Relaxed structures from a DFT study of the reaction Ni(CO)4* → Ni(CO)3* + CO* on Al/Ni-terminated NiAl(110) precovered with 4.3 CO per nm²

They can include metastable forms and reference structures, such as a clean host or a free molecule. Learned potentials proposed many of the starting structures, and made any amorphous part.

A slab (Al32C4Ni32O4), relaxed in rev-vdW-DF2 with the first 32 atoms held:
72
Lattice="9.9787 0 0 -3.3262 9.408 0 0 0 25" pbc="T T F"
Ni 0 0 6
Al 2.495 0 6
Ni 4.989 0 6
Al 7.484 0 6
Al -0.832 2.352 6
Ni 1.663 2.352 6
Al 4.158 2.352 6
Ni 6.652 2.352 6
Ni -1.663 4.704 6
Al 0.832 4.704 6
Ni 3.326 4.704 6
Al 5.821 4.704 6
Al -2.495 7.056 6
Ni 0 7.056 6
Al 2.495 7.056 6
Ni 4.989 7.056 6
Al 0.832 1.176 8.037
Ni 3.326 1.176 8.037
Al 5.821 1.176 8.037
Ni 8.316 1.176 8.037
Ni 0 3.528 8.037
Al 2.495 3.528 8.037
Ni 4.989 3.528 8.037
Al 7.484 3.528 8.037
Al -0.832 5.88 8.037
Ni 1.663 5.88 8.037
Al 4.158 5.88 8.037
Ni 6.653 5.88 8.037
Ni -1.663 8.232 8.037
Al 0.832 8.232 8.037
Ni 3.326 8.232 8.037
Al 5.821 8.232 8.037
Ni 6.663 2.331 10.044
Ni 3.353 4.71 10.013
Ni 0.004 7.074 10.012
Al 2.503 7.06 10.019
Al 2.501 0.025 10.07
Ni 4.971 0 10.062
Al -0.827 2.345 10.104
Al 4.145 2.333 10.063
Ni 1.659 2.359 10.124
Ni -1.647 4.693 10.125
Al 0.832 4.694 10.066
Al 5.853 4.714 10.072
Ni 5.001 7.034 10.056
Al 7.478 7.029 10.064
Al 4.162 9.406 10.071
Ni 6.635 9.402 10.05
Ni 5.006 3.518 11.936
Ni -1.66 8.229 11.935
Ni 1.708 5.924 11.95
Ni 3.305 8.182 11.952
Al 0.814 1.131 12.094
Al 5.804 1.159 12.09
Al 7.47 3.475 12.094
Al 2.549 3.595 12.093
Al -0.767 5.938 12.094
Al 5.83 8.187 12.092
Ni 8.289 1.104 12.233
Ni 3.297 1.197 12.23
Ni 0.043 3.561 12.199
Ni 6.71 5.837 12.235
Al 4.151 5.871 12.155
Al 0.844 8.208 12.153
C 8.234 0.991 13.994
C 3.264 1.234 13.995
C 0.108 3.629 13.963
C 6.78 5.776 13.998
O 8.191 0.912 15.146
O 3.249 1.257 15.15
O 0.158 3.68 15.117
O 6.823 5.74 15.152
